Relaxed point defects in InCuMo2O8 (C2/m)

Each is one defect in a periodic cell, named by the atoms that it adds and removes. Nearby atoms may have rearranged, and its site needn't be the most stable one. Unless it was free, the lattice is the bulk crystal's, which may come from another functional.

In in place of one Cu atom (Cu4In6Mo10O40, charge +1, atomic moments summing to 0.8 μB), loosely relaxed in r2SCAN:
60
Lattice="5.8094 -2.9664 -7.0169 -4.4416 -8.8991 -0.1678 -7.5154 0 -7.5204" pbc="T T T"
In -1.713 -3.042 -14.466
Mo -4.968 -9.017 -12.964
O -6.005 -10.533 -12.941
O -1.6 -4.447 -12.776
O -4.057 -8.929 -11.483
O -4.526 -2.847 -11.427
Cu -2.248 -9.214 -11.09
In -2.383 -2.986 -10.948
O -5.158 -5.933 -10.581
O -0.241 -3.127 -10.467
O -0.534 -9.037 -10.373
Mo -8.66 -8.921 -9.261
O -7.693 -4.551 -9.171
Mo -4.248 -5.853 -9.099
O -3.209 -4.34 -9.113
O -3.182 -1.531 -9.119
O -3.07 -10.359 -8.967
O -7.609 -7.513 -8.988
O -3.197 -7.272 -8.906
Mo 0.424 -2.973 -8.852
Mo 0.248 -8.926 -8.821
O 1.247 -7.418 -8.759
O 1.43 -4.399 -8.492
O -9.832 -9.014 -7.959
O -5.376 -5.81 -7.753
O -0.938 -2.911 -7.74
O -0.956 -8.869 -7.539
In -7.512 -5.955 -7.525
In -3.082 -8.833 -7.445
In -3.069 -2.932 -7.424
O -5.21 -8.764 -7.26
O -9.649 -6.093 -7.292
O 3.503 -6.108 -7.272
In 1.374 -6.038 -7.086
O -5.204 -2.899 -7.094
O -0.752 -6 -6.994
O 3.672 -3.064 -6.628
O -7.423 -4.401 -6.054
O -3.136 -10.472 -6.037
O -2.975 -4.509 -5.995
O -2.925 -1.378 -5.975
Mo -6.325 -8.856 -5.901
O -7.335 -7.351 -5.873
O -2.957 -7.451 -5.773
Mo -6.372 -2.989 -5.788
Mo -1.954 -5.944 -5.71
O 1.489 -7.603 -5.632
O 1.36 -4.513 -5.561
Mo 2.311 -2.999 -5.516
O -5.423 -8.977 -4.409
O -5.564 -3.148 -4.258
O -1.168 -5.832 -4.16
Cu -3.618 -8.744 -4.054
Cu 0.554 -5.628 -3.46
Cu -3.904 -3.177 -3.465
O -1.947 -8.764 -3.275
O -2.104 -2.934 -3.103
Mo -1.194 -3.05 -1.616
O -4.538 -7.392 -1.517
O -0.154 -1.627 -1.378

In in place of one Mo atom (Cu5In6Mo9O40, charge -3), loosely relaxed in r2SCAN:
60
Lattice="5.8094 -2.9664 -7.0169 -4.4416 -8.8991 -0.1678 -7.5154 0 -7.5204" pbc="T T T"
O -5.987 -10.402 -13.107
Mo -4.995 -8.907 -13.015
O -1.463 -4.415 -12.926
O -4.099 -8.861 -11.515
O -4.21 -2.889 -11.483
Cu -2.243 -9.314 -11.255
Cu -6.994 -5.999 -10.802
Cu -2.476 -2.859 -10.786
O -5.139 -5.859 -10.513
O -0.651 -3.026 -10.39
O -0.658 -8.899 -10.331
Mo -8.607 -8.863 -9.312
O -7.6 -7.371 -9.199
O -3.147 -1.448 -9.084
O -3.134 -10.457 -9.005
Mo -4.206 -5.813 -9.024
O -7.67 -4.569 -9.025
O -3.201 -4.317 -8.955
O -3.12 -7.206 -8.909
Mo 0.264 -2.998 -8.892
Mo 0.125 -8.899 -8.778
O 1.281 -4.456 -8.702
O 1.157 -7.452 -8.633
O -9.797 -8.882 -8.015
O -5.327 -5.834 -7.671
O -0.882 -2.985 -7.556
O -5.269 -8.853 -7.48
In -3.273 -8.868 -7.454
O -1.116 -8.89 -7.519
In -7.469 -0.026 -7.492
In -7.48 -6.042 -7.426
O -9.685 -5.886 -7.352
In -3.037 -2.831 -7.374
O -5.217 -2.99 -7.283
O 3.487 -5.999 -7.226
In 1.369 -5.952 -7.144
O -0.745 -5.933 -7.003
O 3.72 -3.02 -6.803
O -7.398 -4.342 -6.036
O -2.95 -10.434 -5.912
O -7.614 -7.341 -5.896
O -2.954 -4.496 -5.906
Mo -6.289 -2.955 -5.886
O -2.951 -7.383 -5.841
O -3.173 -1.563 -5.808
In -6.267 -8.906 -5.71
Mo -1.937 -5.936 -5.7
O 1.441 -7.474 -5.608
O 1.481 -4.419 -5.642
Mo 2.509 -2.963 -5.523
O -5.35 -3.079 -4.418
Cu -3.444 -2.645 -4.203
O -1.137 -5.902 -4.14
O -5.476 -9.006 -3.903
Cu -3.689 -8.898 -3.818
O -1.926 -8.837 -3.331
O -2.065 -3.053 -3.022
O -4.616 -7.343 -1.53
Mo -1.155 -3.071 -1.542
O -0.079 -1.666 -1.345

In in place of one Mo atom (Cu5In6Mo9O40, charge -2, atomic moments summing to 1 μB), loosely relaxed in r2SCAN:
60
Lattice="5.8094 -2.9664 -7.0169 -4.4416 -8.8991 -0.1678 -7.5154 0 -7.5204" pbc="T T T"
O -5.977 -10.379 -13.142
Mo -4.992 -8.891 -13.048
O -1.478 -4.418 -12.943
O -4.121 -8.842 -11.527
O -4.222 -2.918 -11.485
Cu -2.298 -9.307 -11.201
Cu -6.998 -5.964 -10.783
Cu -2.52 -2.915 -10.73
O -5.15 -5.837 -10.492
O -0.608 -8.973 -10.415
O -0.682 -3.014 -10.397
Mo -8.587 -8.871 -9.291
O -7.587 -7.383 -9.149
O -3.161 -10.424 -9.046
Mo -4.218 -5.809 -9.005
O -7.677 -4.563 -9.019
O -3.143 -1.459 -9.025
O -3.147 -7.219 -8.914
O -3.209 -4.315 -8.911
Mo 0.248 -2.983 -8.914
Mo 0.127 -8.91 -8.832
O 1.276 -4.443 -8.765
O 1.122 -7.437 -8.695
O -9.789 -8.88 -8.008
O -1.13 -8.895 -7.603
O -5.335 -5.833 -7.648
O -0.872 -2.981 -7.558
In -7.467 -0.018 -7.503
In -3.3 -8.869 -7.449
O -5.3 -8.848 -7.426
In -7.469 -6.051 -7.4
O -9.667 -5.894 -7.365
O 3.466 -5.991 -7.346
In -3.02 -2.837 -7.316
In 1.343 -5.929 -7.196
O -5.211 -2.973 -7.243
O -0.764 -5.929 -7.005
O 3.729 -3.002 -6.813
O -7.411 -4.337 -6.027
O -2.937 -10.421 -5.908
O -2.968 -4.509 -5.863
Mo -6.309 -2.95 -5.875
O -2.943 -7.405 -5.823
O -7.616 -7.32 -5.817
In -6.279 -8.906 -5.652
O 1.455 -7.465 -5.673
Mo -1.938 -5.95 -5.686
O 1.486 -4.413 -5.687
O -3.136 -1.615 -5.693
Mo 2.514 -2.961 -5.534
O -5.402 -3.059 -4.377
O -1.126 -5.929 -4.136
Cu -3.529 -2.721 -4.13
O -5.412 -9.002 -3.868
Cu -3.632 -8.895 -3.831
O -1.861 -8.848 -3.336
O -1.943 -3.023 -3.149
Mo -1.128 -3.055 -1.605
O -4.59 -7.318 -1.533
O -0.045 -1.674 -1.347
